Relaxed structures from a DFT study of the reaction Si-O + NH3 → Si-NH2 + H-O of one molecule with one Si-O bond in amorphous SiOCN with 11% H (modelled as Si40O40N18C10H14)

They can include metastable forms, forms that only their symmetry keeps from distorting, and reference structures, such as a clean host or a free molecule. Many lattices were held, and may come from another functional. Learned potentials proposed many of the starting structures, and made any amorphous part.

A cell of the film after the reaction (10 C, 17 H, 19 N, 40 O and 40 Si atoms), relaxed in r2SCAN+rVV10:
126
Lattice="11.6475 0.0188 0.1176 0.0186 11.5256 -0.0268 0.1177 -0.0266 11.4698" pbc="T T T"
O 2.146 11.229 0.124
H 6.218 3.065 0.443
O 0.12 4.125 0.422
Si 7.438 4.994 0.469
N 4.101 5.721 0.485
Si 5.239 7.035 0.681
O 7.439 9.197 0.662
C 9.311 5.066 0.808
O 11.632 6.893 0.819
Si 8.075 7.726 0.772
Si 8.07 10.69 0.87
Si 10.325 3.528 1.02
O 11.57 0.724 1.055
N 6.856 6.522 1.051
H 3.74 8.852 1.124
N 6.604 3.638 1.203
Si 11.122 10.7 1.271
C 4.456 8.322 1.756
O 7.066 11.499 1.837
O 1.822 5.23 1.922
N 9.545 10.404 1.858
Si 3.441 5.083 1.96
Si 0.743 6.465 2.128
N 9.089 7.593 2.133
H 5.19 9.077 2.053
O 0.603 10.133 2.154
O 4.045 3.598 2.265
Si 9.401 5.94 2.457
Si 5.638 3.282 2.614
H 11.377 2.195 2.808
C 10.621 2.99 2.846
N 1.709 7.751 2.913
Si 9.495 9.039 2.936
O 5.803 1.76 3.158
H 9.714 2.513 3.249
O 3.869 6.062 3.186
Si 3.474 7.658 3.157
C 10.984 5.969 3.347
Si 6.571 0.319 3.385
O 8.311 5.129 3.361
Si 0.838 9.167 3.421
O 5.483 10.651 3.758
O 5.958 4.283 3.857
O 8.213 9.16 3.921
N 10.865 8.768 3.967
Si 11.131 4.317 4.131
H 9.017 11.47 4.07
H 1.853 4.009 4.43
Si 7.066 5.306 4.381
O 6.669 6.894 4.412
C 8.077 0.298 4.553
O 1.627 10.017 4.573
Si 10.682 7.218 4.714
N 3.917 8.389 4.653
H 8.23 1.342 4.873
N 0.99 4.295 4.884
Si 7.706 8.041 4.988
Si 5.02 9.706 5.016
O 10.112 4.429 5.436
N 9.124 7.067 5.5
O 0.192 6.894 5.679
H 5.171 0.503 5.938
O 6.128 0.689 5.886
O 7.562 4.917 5.896
O 2.664 6.16 5.941
Si 1.144 5.6 6.003
C 6.642 9.235 5.978
Si 2.293 10.233 6.042
Si 3.372 7.599 6.132
Si 7.356 11.066 6.074
Si 9.087 5.417 6.232
N 4.03 10.655 6.153
O 1.42 11.415 6.789
O 4.753 7.311 6.898
N 2.334 8.728 6.941
Si 5.988 8.253 7.401
O 0.703 5.2 7.507
H 3.491 2.14 7.557
O 8.023 11.289 7.551
H 5.961 1.177 7.658
N 9.573 5.249 7.866
Si 4.501 10.805 7.875
H 2.067 3.009 8.159
O 6.853 7.075 8.195
Si 1.75 0.548 8.314
N 5.342 0.699 8.293
C 2.72 2.144 8.329
H 8.965 5.75 8.52
N 5.333 9.386 8.478
Si 11.102 4.973 8.629
Si 2.219 9.09 8.624
O 9.46 1.487 8.893
C 2.958 10.78 8.889
O 0.649 9.171 8.998
O 9.93 10.319 8.97
Si 8.805 11.498 8.96
O 4.685 5.634 9.165
H 5.627 0.79 9.26
N 11.543 3.473 9.405
Si 6.172 6.29 9.479
C 0.339 0.553 9.595
H 7.354 4.286 9.628
O 3.143 8.141 9.597
Si 11.35 10.346 9.745
Si 10.71 2.009 9.796
O 11.126 6.009 9.894
Si 4.679 8.719 9.904
Si 3.421 2.243 10.071
O 2.225 4.878 10.191
N 7.181 5.1 10.22
O 4.4 3.467 10.419
Si 3.853 5.003 10.416
N 5.687 7.551 10.545
H 6.932 11.027 10.5
Si 1.09 3.763 10.57
Si 3.53 11.077 10.603
C 7.928 11.487 10.634
O 4.256 0.989 10.706
H 7.71 1.018 10.895
N 1.963 2.351 11.031
O 9.268 7.446 11.015
O 4.582 9.934 10.997
Si 1.167 0.853 11.24
O 10.083 2.35 11.323
Si 10.474 6.348 11.337
O 11.221 9.93 11.304
